Relaxed structures from a DFT study of the fcc Cu(111) / I4/mmm Al4Ca(100) junction

They can include metastable forms and reference structures, such as a clean host or a free molecule. Learned potentials proposed many of the starting structures, and made any amorphous part.

The stack (Al60Ca15Cu130), relaxed in r2SCAN under constraints:
205
Lattice="11.7939 0 0 4.8295 12.2729 0 0 0 33" pbc="T T F"
Cu 5.323 0.244 6.5
Cu 2.787 0.716 6.5
Cu 12.045 1.188 6.5
Cu 9.509 1.66 6.5
Cu 6.973 2.132 6.5
Cu 4.437 2.604 6.5
Cu 1.901 3.076 6.5
Cu 11.159 3.548 6.5
Cu 8.623 4.02 6.5
Cu 6.087 4.492 6.5
Cu 3.551 4.964 6.5
Cu 12.809 5.436 6.5
Cu 10.273 5.909 6.5
Cu 7.737 6.381 6.5
Cu 5.201 6.853 6.5
Cu 14.459 7.325 6.5
Cu 11.923 7.797 6.5
Cu 9.388 8.269 6.5
Cu 6.852 8.741 6.5
Cu 4.316 9.213 6.5
Cu 13.574 9.685 6.5
Cu 11.038 10.157 6.5
Cu 8.502 10.629 6.5
Cu 5.966 11.101 6.5
Cu 15.224 11.573 6.5
Cu 12.688 12.045 6.5
Cu 1.392 0.29 8.56
Cu 10.65 0.762 8.56
Cu 8.114 1.234 8.56
Cu 5.578 1.706 8.56
Cu 3.042 2.178 8.56
Cu 12.3 2.65 8.56
Cu 9.764 3.122 8.56
Cu 7.228 3.594 8.56
Cu 4.693 4.066 8.56
Cu 2.157 4.538 8.56
Cu 11.415 5.01 8.56
Cu 8.879 5.482 8.56
Cu 6.343 5.954 8.56
Cu 3.807 6.426 8.56
Cu 13.065 6.898 8.56
Cu 10.529 7.37 8.56
Cu 7.993 7.842 8.56
Cu 5.457 8.314 8.56
Cu 14.715 8.786 8.56
Cu 12.179 9.258 8.56
Cu 9.643 9.73 8.56
Cu 7.107 10.202 8.56
Cu 4.571 10.674 8.56
Cu 13.829 11.146 8.56
Cu 11.293 11.618 8.56
Cu 8.758 12.091 8.56
Cu 9.283 0.318 10.616
Cu 6.735 0.805 10.597
Cu 4.185 1.288 10.601
Cu 1.657 1.746 10.618
Cu 10.927 2.203 10.605
Cu 8.393 2.681 10.613
Cu 5.835 3.165 10.617
Cu 3.301 3.641 10.617
Cu 12.574 4.103 10.597
Cu 10.024 4.57 10.615
Cu 7.485 5.046 10.629
Cu 4.955 5.518 10.629
Cu 2.414 6.011 10.605
Cu 11.658 6.464 10.586
Cu 9.122 6.936 10.614
Cu 6.595 7.4 10.645
Cu 4.074 7.871 10.642
Cu 13.339 8.357 10.602
Cu 10.777 8.832 10.596
Cu 8.237 9.306 10.609
Cu 5.721 9.756 10.634
Cu 14.992 10.239 10.614
Cu 12.44 10.712 10.599
Cu 9.888 11.196 10.604
Cu 7.361 11.659 10.635
Cu 4.85 12.11 10.624
Cu 5.352 0.415 12.627
Cu 6.993 2.292 12.644
Cu 11.196 3.661 12.632
Cu 12.787 5.583 12.626
Cu 11.935 7.929 12.588
Cu 9.37 8.424 12.64
Cu 13.604 9.835 12.65
Cu 11.027 10.318 12.632
Cu 12.717 12.174 12.635
Cu 2.822 0.868 12.674
Cu 12.07 1.27 12.677
Cu 9.562 1.767 12.673
Cu 4.416 2.765 12.684
Cu 1.914 3.193 12.686
Cu 8.622 4.149 12.681
Cu 6.1 4.631 12.721
Cu 3.51 5.14 12.659
Cu 10.258 6.025 12.656
Cu 7.736 6.51 12.724
Cu 5.181 6.952 12.746
Cu 14.451 7.469 12.721
Cu 6.882 8.863 12.716
Cu 4.305 9.337 12.706
Cu 8.503 10.767 12.7
Cu 5.987 11.172 12.733
Cu 15.261 11.689 12.71
Cu 8.131 1.374 14.646
Cu 10.544 7.512 14.587
Cu 12.188 9.38 14.584
Cu 1.527 0.322 14.69
Cu 5.622 1.953 14.681
Cu 12.299 2.675 14.692
Cu 9.798 3.238 14.658
Cu 4.59 4.313 14.676
Cu 2.05 4.683 14.673
Cu 11.387 5.099 14.71
Cu 12.959 7.034 14.738
Cu 5.475 8.449 14.685
Cu 9.766 9.86 14.748
Cu 11.346 11.795 14.701
Cu 8.895 12.232 14.678
Cu 8.917 5.576 14.785
Cu 8.12 7.943 14.828
Cu 14.619 8.956 14.825
Cu 4.613 10.774 14.845
Cu 13.824 11.309 14.767
Cu 10.666 0.861 14.862
Cu 3.063 2.319 14.922
Cu 7.263 3.752 14.86
Cu 6.339 6.114 14.853
Cu 3.721 6.636 14.949
Cu 7.226 10.261 14.948
Al 5.468 0.697 16.716
Al 5.472 3.433 16.743
Al 12.443 3.931 16.723
Al 0.637 1.195 16.756
Al 3.215 4.854 16.771
Al 6.601 7.828 16.777
Al 4.339 9.069 16.775
Al 7.729 12.049 16.774
Al 7.497 5.28 16.896
Al 13.989 7.452 16.916
Al 8.744 9.449 16.925
Al 15.236 11.615 16.888
Ca 8.946 2.313 17.228
Ca 10.567 6.502 17.191
Ca 12.167 10.4 17.185
Al 13.346 5.428 18.888
Al 9.391 11.475 18.891
Al 6.798 0.724 19.04
Ca 3.052 2.314 19.025
Al 11.107 3.905 19.043
Al 7.979 7.428 19.025
Al 14.758 9.475 19.019
Ca 4.75 6.428 19.097
Al 12.565 7.968 19.111
Al 10.173 8.935 19.113
Ca 6.188 10.476 19.096
Al 11.391 1.232 19.173
Al 6.509 3.399 19.168
Al 8.739 4.867 19.166
Al 13.994 12.034 19.162
Al 2.681 4.83 21.205
Al 7.208 5.401 21.234
Al 13.951 7.414 21.248
Al 6.64 7.983 21.237
Al 4.298 8.918 21.235
Al 8.782 9.484 21.247
Al 15.524 11.5 21.232
Al 8.257 12.068 21.206
Al 1.085 0.703 21.258
Al 5.56 1.341 21.257
Ca 8.949 2.312 21.264
Al 12.342 3.283 21.259
Al 5.025 3.921 21.257
Ca 10.607 6.408 21.298
Ca 12.127 10.493 21.297
Al 6.963 0.694 23.41
Al 11.5 1.341 23.41
Ca 3.055 2.312 23.41
Al 6.403 3.284 23.41
Al 10.94 3.931 23.41
Al 8.573 4.784 23.41
Al 13.11 5.432 23.41
Ca 4.664 6.403 23.41
Al 8.012 7.375 23.41
Al 12.55 8.022 23.41
Al 10.183 8.875 23.41
Al 14.72 9.523 23.41
Ca 6.274 10.494 23.41
Al 9.622 11.466 23.41
Al 14.16 12.113 23.41
Al 1.066 0.694 25.575
Al 5.603 1.341 25.575
Ca 8.951 2.312 25.575
Al 12.3 3.284 25.575
Al 5.043 3.931 25.575
Al 2.676 4.784 25.575
Al 7.213 5.432 25.575
Ca 10.561 6.403 25.575
Al 13.909 7.375 25.575
Al 6.653 8.022 25.575
Al 4.286 8.875 25.575
Al 8.823 9.523 25.575
Ca 12.171 10.494 25.575
Al 15.519 11.466 25.575
Al 8.263 12.113 25.575

The stack (Al60Ca15Cu130), relaxed in r2SCAN under constraints:
205
Lattice="11.7939 0 0 4.8295 12.2729 0 0 0 33" pbc="T T F"
Cu 5.323 0.244 6.5
Cu 2.787 0.716 6.5
Cu 12.045 1.188 6.5
Cu 9.509 1.66 6.5
Cu 6.973 2.132 6.5
Cu 4.437 2.604 6.5
Cu 1.901 3.076 6.5
Cu 11.159 3.548 6.5
Cu 8.623 4.02 6.5
Cu 6.087 4.492 6.5
Cu 3.551 4.964 6.5
Cu 12.809 5.436 6.5
Cu 10.273 5.909 6.5
Cu 7.737 6.381 6.5
Cu 5.201 6.853 6.5
Cu 14.459 7.325 6.5
Cu 11.923 7.797 6.5
Cu 9.388 8.269 6.5
Cu 6.852 8.741 6.5
Cu 4.316 9.213 6.5
Cu 13.574 9.685 6.5
Cu 11.038 10.157 6.5
Cu 8.502 10.629 6.5
Cu 5.966 11.101 6.5
Cu 15.224 11.573 6.5
Cu 12.688 12.045 6.5
Cu 1.392 0.29 8.56
Cu 10.65 0.762 8.56
Cu 8.114 1.234 8.56
Cu 5.578 1.706 8.56
Cu 3.042 2.178 8.56
Cu 12.3 2.65 8.56
Cu 9.764 3.122 8.56
Cu 7.228 3.594 8.56
Cu 4.693 4.066 8.56
Cu 2.157 4.538 8.56
Cu 11.415 5.01 8.56
Cu 8.879 5.482 8.56
Cu 6.343 5.954 8.56
Cu 3.807 6.426 8.56
Cu 13.065 6.898 8.56
Cu 10.529 7.37 8.56
Cu 7.993 7.842 8.56
Cu 5.457 8.314 8.56
Cu 14.715 8.786 8.56
Cu 12.179 9.258 8.56
Cu 9.643 9.73 8.56
Cu 7.107 10.202 8.56
Cu 4.571 10.674 8.56
Cu 13.829 11.146 8.56
Cu 11.293 11.618 8.56
Cu 8.758 12.091 8.56
Cu 9.269 0.332 10.61
Cu 6.736 0.802 10.614
Cu 4.22 1.272 10.613
Cu 1.65 1.738 10.599
Cu 10.908 2.231 10.611
Cu 8.369 2.701 10.621
Cu 5.846 3.166 10.634
Cu 3.314 3.622 10.612
Cu 12.55 4.106 10.609
Cu 10.018 4.584 10.632
Cu 7.489 5.057 10.623
Cu 4.97 5.525 10.612
Cu 2.419 5.97 10.605
Cu 11.658 6.472 10.609
Cu 9.141 6.943 10.641
Cu 6.607 7.421 10.62
Cu 4.073 7.88 10.605
Cu 13.324 8.341 10.6
Cu 10.791 8.826 10.623
Cu 8.273 9.296 10.626
Cu 5.739 9.774 10.598
Cu 14.992 10.242 10.601
Cu 12.444 10.716 10.594
Cu 9.923 11.188 10.634
Cu 7.389 11.655 10.6
Cu 4.841 12.137 10.611
Cu 2.825 0.861 12.615
Cu 1.886 3.186 12.624
Cu 12.762 5.586 12.64
Cu 14.474 7.4 12.624
Cu 4.386 9.354 12.632
Cu 13.592 9.804 12.604
Cu 6 11.245 12.645
Cu 5.372 0.379 12.718
Cu 12.016 1.356 12.669
Cu 9.521 1.807 12.658
Cu 6.982 2.253 12.693
Cu 4.455 2.737 12.712
Cu 11.156 3.707 12.715
Cu 8.616 4.176 12.702
Cu 6.097 4.625 12.714
Cu 3.611 5.081 12.651
Cu 10.28 6.052 12.727
Cu 7.728 6.542 12.682
Cu 5.209 7.005 12.693
Cu 11.936 7.925 12.69
Cu 9.42 8.412 12.73
Cu 6.876 8.897 12.689
Cu 11.091 10.282 12.683
Cu 8.54 10.771 12.682
Cu 15.262 11.704 12.668
Cu 12.72 12.164 12.66
Cu 2.143 4.67 14.51
Cu 14.799 8.856 14.515
Cu 1.399 0.473 14.59
Cu 3.92 0.047 14.71
Cu 8.163 1.274 14.702
Cu 2.954 2.368 14.724
Cu 9.726 3.262 14.74
Cu 8.832 5.678 14.743
Cu 6.349 6.074 14.737
Cu 13.945 11.161 14.679
Cu 10.637 0.868 14.785
Cu 5.568 1.832 14.818
Cu 12.267 2.795 14.846
Cu 7.235 3.68 14.77
Cu 3.823 6.527 14.804
Cu 13.164 6.98 14.755
Cu 10.582 7.522 14.829
Cu 8.024 8.084 14.768
Cu 5.508 8.434 14.841
Cu 12.322 9.319 14.767
Cu 9.755 9.907 14.751
Cu 7.17 10.446 14.751
Cu 4.652 10.774 14.789
Cu 11.385 11.738 14.791
Cu 4.647 4.188 14.873
Cu 11.437 5.157 14.908
Al 3.805 1.494 16.832
Al 8.394 2.498 16.771
Al 10.02 6.092 16.847
Al 7.527 6.814 16.795
Al 11.395 10.3 16.81
Al 8.877 11.047 16.768
Al 13.577 12.066 16.85
Al 5.9 3.224 16.86
Al 10.859 3.527 16.879
Al 5.085 5.786 16.87
Al 12.138 7.714 16.863
Al 6.718 9.415 16.867
Ca 0.504 0.482 17.208
Ca 2.068 4.621 17.196
Ca 3.474 8.745 17.179
Ca 6.263 0.571 19.022
Al 9.624 1.603 18.981
Al 6.192 7.649 18.992
Ca 9.492 8.656 19.021
Al 12.761 9.747 19.019
Al 2.493 2.095 19.097
Al 4.605 3.685 19.1
Ca 7.921 4.63 19.149
Al 11.254 5.559 19.1
Al 13.369 7.135 19.133
Al 5.548 10.26 19.105
Al 14.961 11.25 19.05
Al 7.787 11.74 19.085
Al 11.912 2.968 19.185
Al 3.945 6.274 19.174
Al 8.302 2.136 21.218
Al 10.447 3.651 21.245
Al 7.514 7.109 21.225
Al 6.964 9.687 21.231
Al 11.49 10.325 21.24
Al 9.134 11.172 21.25
Al 13.644 11.828 21.241
Ca 0.403 0.504 21.274
Al 3.796 1.491 21.27
Al 5.94 3.009 21.261
Ca 2.022 4.617 21.286
Al 5.374 5.589 21.253
Al 9.876 6.229 21.251
Al 12.012 7.741 21.269
Ca 3.574 8.74 21.286
Ca 6.291 0.53 23.414
Al 9.639 1.502 23.414
Al 2.382 2.149 23.414
Al 11.809 3.002 23.414
Al 4.552 3.65 23.414
Ca 7.9 4.621 23.414
Al 11.249 5.593 23.414
Al 3.992 6.24 23.414
Al 13.419 7.093 23.414
Al 6.162 7.741 23.414
Ca 9.51 8.712 23.414
Al 12.858 9.684 23.414
Al 5.602 10.331 23.414
Al 15.028 11.184 23.414
Al 7.772 11.831 23.414
Ca 0.394 0.53 25.579
Al 3.742 1.502 25.579
Al 8.279 2.149 25.579
Al 5.912 3.002 25.579
Al 10.449 3.65 25.579
Ca 2.004 4.621 25.579
Al 5.352 5.593 25.579
Al 9.889 6.24 25.579
Al 7.522 7.093 25.579
Al 12.059 7.741 25.579
Ca 3.613 8.712 25.579
Al 6.961 9.684 25.579
Al 11.499 10.331 25.579
Al 9.131 11.184 25.579
Al 13.669 11.831 25.579

The stack (Al60Ca15Cu130), relaxed in r2SCAN under constraints:
205
Lattice="11.7939 0 0 4.8295 12.2729 0 0 0 33" pbc="T T F"
Cu 5.323 0.244 6.5
Cu 2.787 0.716 6.5
Cu 12.045 1.188 6.5
Cu 9.509 1.66 6.5
Cu 6.973 2.132 6.5
Cu 4.437 2.604 6.5
Cu 1.901 3.076 6.5
Cu 11.159 3.548 6.5
Cu 8.623 4.02 6.5
Cu 6.087 4.492 6.5
Cu 3.551 4.964 6.5
Cu 12.809 5.436 6.5
Cu 10.273 5.909 6.5
Cu 7.737 6.381 6.5
Cu 5.201 6.853 6.5
Cu 14.459 7.325 6.5
Cu 11.923 7.797 6.5
Cu 9.388 8.269 6.5
Cu 6.852 8.741 6.5
Cu 4.316 9.213 6.5
Cu 13.574 9.685 6.5
Cu 11.038 10.157 6.5
Cu 8.502 10.629 6.5
Cu 5.966 11.101 6.5
Cu 15.224 11.573 6.5
Cu 12.688 12.045 6.5
Cu 1.392 0.29 8.56
Cu 10.65 0.762 8.56
Cu 8.114 1.234 8.56
Cu 5.578 1.706 8.56
Cu 3.042 2.178 8.56
Cu 12.3 2.65 8.56
Cu 9.764 3.122 8.56
Cu 7.228 3.594 8.56
Cu 4.693 4.066 8.56
Cu 2.157 4.538 8.56
Cu 11.415 5.01 8.56
Cu 8.879 5.482 8.56
Cu 6.343 5.954 8.56
Cu 3.807 6.426 8.56
Cu 13.065 6.898 8.56
Cu 10.529 7.37 8.56
Cu 7.993 7.842 8.56
Cu 5.457 8.314 8.56
Cu 14.715 8.786 8.56
Cu 12.179 9.258 8.56
Cu 9.643 9.73 8.56
Cu 7.107 10.202 8.56
Cu 4.571 10.674 8.56
Cu 13.829 11.146 8.56
Cu 11.293 11.618 8.56
Cu 8.758 12.091 8.56
Cu 9.25 0.341 10.616
Cu 6.728 0.805 10.633
Cu 4.196 1.261 10.61
Cu 1.634 1.749 10.61
Cu 10.898 2.224 10.635
Cu 8.368 2.697 10.621
Cu 5.848 3.165 10.612
Cu 3.295 3.611 10.605
Cu 12.534 4.115 10.61
Cu 10.018 4.583 10.64
Cu 7.484 5.061 10.62
Cu 4.951 5.52 10.606
Cu 2.408 5.981 10.602
Cu 11.671 6.467 10.624
Cu 9.15 6.937 10.623
Cu 6.62 7.417 10.599
Cu 4.079 7.879 10.602
Cu 13.325 8.354 10.596
Cu 10.804 8.828 10.635
Cu 8.269 9.297 10.6
Cu 5.724 9.779 10.611
Cu 14.981 10.243 10.608
Cu 12.447 10.713 10.615
Cu 9.931 11.183 10.616
Cu 7.362 11.653 10.598
Cu 4.829 12.144 10.613
Cu 2.76 0.835 12.62
Cu 4.476 2.719 12.649
Cu 1.831 3.233 12.641
Cu 3.549 5.039 12.624
Cu 5.268 6.993 12.634
Cu 14.467 7.444 12.61
Cu 8.527 10.776 12.619
Cu 15.228 11.719 12.646
Cu 5.332 0.372 12.71
Cu 12.029 1.348 12.725
Cu 9.485 1.812 12.7
Cu 6.967 2.264 12.708
Cu 11.147 3.695 12.73
Cu 8.595 4.179 12.679
Cu 6.078 4.643 12.694
Cu 12.807 5.573 12.696
Cu 10.29 6.057 12.721
Cu 7.747 6.537 12.69
Cu 11.969 7.924 12.691
Cu 9.412 8.413 12.676
Cu 6.878 8.89 12.654
Cu 4.353 9.337 12.661
Cu 13.602 9.798 12.66
Cu 11.084 10.286 12.726
Cu 5.945 11.269 12.673
Cu 12.689 12.162 12.69
Cu 2.99 2.32 14.511
Cu 3.882 6.497 14.507
Cu 7.111 10.387 14.627
Cu 3.815 0.018 14.712
Cu 10.576 0.889 14.739
Cu 9.678 3.305 14.739
Cu 7.2 3.698 14.739
Cu 10.616 7.561 14.744
Cu 8.049 8.068 14.746
Cu 14.85 8.804 14.684
Cu 9.623 9.958 14.706
Cu 4.562 10.777 14.732
Cu 13.876 11.18 14.692
Cu 8.078 1.313 14.766
Cu 4.67 4.168 14.793
Cu 2.222 4.632 14.764
Cu 11.437 5.178 14.819
Cu 8.9 5.71 14.754
Cu 13.2 6.974 14.794
Cu 5.547 8.395 14.808
Cu 12.281 9.374 14.811
Cu 11.263 11.738 14.821
Cu 1.323 0.449 14.868
Cu 5.495 1.832 14.854
Cu 12.273 2.814 14.928
Cu 6.378 6.046 14.862
Al 9.176 0.136 16.763
Al 10.787 3.806 16.848
Al 8.287 4.54 16.799
Al 12.157 7.912 16.82
Al 9.657 8.67 16.761
Al 14.299 9.689 16.834
Al 9.408 11.391 16.83
Al 6.682 0.873 16.855
Al 11.624 1.232 16.889
Al 5.883 3.437 16.868
Al 12.945 5.343 16.866
Al 7.441 7.146 16.881
Ca 2.853 2.266 17.197
Ca 4.237 6.392 17.178
Ca 6.048 10.415 17.214
Al 6.951 5.324 18.997
Ca 10.253 6.31 19.036
Al 13.518 7.37 19.033
Al 3.898 8.899 19.045
Ca 11.851 10.479 19.024
Al 15.209 11.527 18.989
Al 5.374 1.321 19.091
Ca 8.679 2.29 19.129
Al 12.019 3.213 19.095
Al 2.356 4.767 19.142
Al 6.277 7.925 19.125
Al 8.536 9.371 19.063
Al 8.085 12.004 19.092
Al 0.882 0.62 19.183
Al 4.727 3.914 19.17
Al 11.208 1.298 21.24
Al 10.639 3.876 21.247
Al 8.276 4.758 21.224
Al 7.719 7.333 21.23
Al 12.242 7.969 21.245
Al 9.885 8.821 21.241
Al 14.394 9.473 21.244
Al 13.89 12.058 21.22
Al 6.7 0.655 21.259
Ca 2.789 2.257 21.285
Al 6.141 3.235 21.259
Al 12.776 5.388 21.263
Ca 4.332 6.383 21.287
Ca 5.985 10.426 21.274
Al 9.385 11.412 21.272
Al 0.774 0.645 23.414
Al 5.311 1.292 23.414
Ca 8.659 2.263 23.414
Al 12.008 3.235 23.414
Al 4.751 3.882 23.414
Al 2.384 4.736 23.414
Al 6.921 5.383 23.414
Ca 10.269 6.354 23.414
Al 13.617 7.326 23.414
Al 6.361 7.973 23.414
Al 3.994 8.827 23.414
Al 8.531 9.474 23.414
Ca 11.879 10.445 23.414
Al 15.227 11.417 23.414
Al 7.971 12.064 23.414
Al 6.671 0.645 25.578
Al 11.208 1.292 25.578
Ca 2.763 2.263 25.578
Al 6.111 3.235 25.578
Al 10.648 3.882 25.578
Al 8.281 4.736 25.578
Al 12.818 5.383 25.578
Ca 4.372 6.354 25.578
Al 7.72 7.326 25.578
Al 12.258 7.973 25.578
Al 9.89 8.827 25.578
Al 14.428 9.474 25.578
Ca 5.982 10.445 25.578
Al 9.33 11.417 25.578
Al 13.868 12.064 25.578

The stack (Al60Ca15Cu129), relaxed in r2SCAN under constraints:
204
Lattice="11.7939 0 0 4.8295 12.2729 0 0 0 33" pbc="T T F"
Cu 5.323 0.244 6.5
Cu 2.787 0.716 6.5
Cu 12.045 1.188 6.5
Cu 9.509 1.66 6.5
Cu 6.973 2.132 6.5
Cu 4.437 2.604 6.5
Cu 1.901 3.076 6.5
Cu 11.159 3.548 6.5
Cu 8.623 4.02 6.5
Cu 6.087 4.492 6.5
Cu 3.551 4.964 6.5
Cu 12.809 5.436 6.5
Cu 10.273 5.909 6.5
Cu 7.737 6.381 6.5
Cu 5.201 6.853 6.5
Cu 14.459 7.325 6.5
Cu 11.923 7.797 6.5
Cu 9.388 8.269 6.5
Cu 6.852 8.741 6.5
Cu 4.316 9.213 6.5
Cu 13.574 9.685 6.5
Cu 11.038 10.157 6.5
Cu 8.502 10.629 6.5
Cu 5.966 11.101 6.5
Cu 15.224 11.573 6.5
Cu 12.688 12.045 6.5
Cu 1.392 0.29 8.56
Cu 10.65 0.762 8.56
Cu 8.114 1.234 8.56
Cu 5.578 1.706 8.56
Cu 3.042 2.178 8.56
Cu 12.3 2.65 8.56
Cu 9.764 3.122 8.56
Cu 7.228 3.594 8.56
Cu 4.693 4.066 8.56
Cu 2.157 4.538 8.56
Cu 11.415 5.01 8.56
Cu 8.879 5.482 8.56
Cu 6.343 5.954 8.56
Cu 3.807 6.426 8.56
Cu 13.065 6.898 8.56
Cu 10.529 7.37 8.56
Cu 7.993 7.842 8.56
Cu 5.457 8.314 8.56
Cu 14.715 8.786 8.56
Cu 12.179 9.258 8.56
Cu 9.643 9.73 8.56
Cu 7.107 10.202 8.56
Cu 4.571 10.674 8.56
Cu 13.829 11.146 8.56
Cu 11.293 11.618 8.56
Cu 8.758 12.091 8.56
Cu 9.251 0.337 10.611
Cu 6.73 0.799 10.626
Cu 4.198 1.263 10.606
Cu 1.641 1.751 10.606
Cu 10.901 2.221 10.628
Cu 8.37 2.695 10.614
Cu 5.851 3.164 10.6
Cu 3.3 3.627 10.616
Cu 12.537 4.113 10.604
Cu 10.021 4.58 10.631
Cu 7.483 5.059 10.61
Cu 4.941 5.524 10.632
Cu 2.412 5.979 10.617
Cu 11.671 6.464 10.618
Cu 9.143 6.933 10.62
Cu 6.59 7.406 10.625
Cu 4.081 7.869 10.627
Cu 13.338 8.342 10.603
Cu 10.806 8.822 10.631
Cu 8.262 9.288 10.596
Cu 5.724 9.778 10.604
Cu 14.986 10.24 10.602
Cu 12.452 10.704 10.612
Cu 9.934 11.177 10.613
Cu 7.366 11.652 10.595
Cu 4.833 12.144 10.607
Cu 2.768 0.832 12.614
Cu 4.478 2.728 12.629
Cu 1.844 3.24 12.632
Cu 6.868 8.876 12.643
Cu 8.534 10.767 12.608
Cu 15.236 11.713 12.635
Cu 5.338 0.367 12.702
Cu 12.039 1.347 12.714
Cu 9.491 1.806 12.685
Cu 6.972 2.255 12.688
Cu 11.153 3.688 12.716
Cu 8.601 4.179 12.661
Cu 6.08 4.641 12.671
Cu 3.549 5.088 12.71
Cu 12.807 5.568 12.692
Cu 10.289 6.051 12.711
Cu 7.735 6.533 12.679
Cu 14.493 7.407 12.664
Cu 11.977 7.914 12.68
Cu 9.412 8.407 12.665
Cu 4.359 9.329 12.652
Cu 13.62 9.777 12.651
Cu 11.095 10.276 12.723
Cu 5.947 11.264 12.663
Cu 12.695 12.15 12.678
Cu 5.187 6.962 12.78
Cu 3.003 2.318 14.496
Cu 7.135 10.397 14.604
Cu 3.834 0.02 14.703
Cu 10.579 0.877 14.722
Cu 8.085 1.313 14.748
Cu 9.683 3.298 14.715
Cu 7.214 3.694 14.705
Cu 4.682 4.169 14.727
Cu 2.217 4.616 14.749
Cu 8.917 5.709 14.749
Cu 10.616 7.554 14.725
Cu 8.058 8.067 14.73
Cu 14.889 8.754 14.655
Cu 9.634 9.953 14.696
Cu 4.565 10.765 14.731
Cu 13.877 11.174 14.667
Cu 1.339 0.434 14.849
Cu 5.51 1.824 14.828
Cu 11.433 5.156 14.811
Cu 6.414 6.028 14.807
Cu 13.196 6.946 14.766
Cu 5.586 8.42 14.78
Cu 12.307 9.35 14.798
Cu 11.283 11.723 14.823
Cu 12.273 2.784 14.906
Al 9.182 0.112 16.739
Ca 4.079 6.47 16.695
Al 9.66 8.648 16.738
Al 6.695 0.903 16.834
Al 5.882 3.491 16.8
Al 10.813 3.718 16.831
Al 8.341 4.468 16.767
Al 12.925 5.296 16.844
Al 7.454 7.067 16.828
Al 12.169 7.875 16.788
Al 14.312 9.663 16.782
Al 9.439 11.38 16.807
Al 11.66 1.157 16.867
Ca 2.884 2.223 17.171
Ca 6.088 10.367 17.189
Al 6.992 5.267 18.948
Al 15.241 11.476 18.944
Ca 10.278 6.261 18.992
Al 13.53 7.331 18.989
Al 6.268 7.837 19.046
Al 3.911 8.834 18.97
Al 8.535 9.308 19.043
Ca 11.865 10.444 18.987
Al 5.385 1.292 19.076
Ca 8.722 2.247 19.114
Al 12.073 3.174 19.069
Al 4.756 3.905 19.107
Al 2.404 4.757 19.075
Al 8.111 11.95 19.068
Al 0.913 0.573 19.161
Al 6.733 0.621 21.225
Al 11.231 1.255 21.209
Ca 2.82 2.229 21.237
Al 6.166 3.208 21.206
Al 10.674 3.837 21.209
Al 8.311 4.72 21.186
Al 12.817 5.345 21.211
Ca 4.353 6.34 21.243
Al 7.726 7.29 21.17
Al 12.26 7.921 21.207
Al 9.903 8.773 21.205
Al 14.422 9.412 21.19
Ca 6.003 10.363 21.225
Al 9.421 11.371 21.239
Al 13.918 12.003 21.176
Al 0.799 0.599 23.372
Al 5.336 1.246 23.372
Ca 8.684 2.218 23.372
Al 12.033 3.189 23.372
Al 4.776 3.837 23.372
Al 2.409 4.69 23.372
Al 6.946 5.337 23.372
Ca 10.294 6.309 23.372
Al 13.642 7.28 23.372
Al 6.386 7.927 23.372
Al 4.019 8.781 23.372
Al 8.556 9.428 23.372
Ca 11.904 10.4 23.372
Al 15.252 11.371 23.372
Al 7.996 12.018 23.372
Al 6.696 0.599 25.537
Al 11.233 1.246 25.537
Ca 2.788 2.218 25.537
Al 6.136 3.189 25.537
Al 10.673 3.837 25.537
Al 8.306 4.69 25.537
Al 12.843 5.337 25.537
Ca 4.397 6.309 25.537
Al 7.745 7.28 25.537
Al 12.283 7.927 25.537
Al 9.916 8.781 25.537
Al 14.453 9.428 25.537
Ca 6.007 10.4 25.537
Al 9.355 11.371 25.537
Al 13.893 12.018 25.537
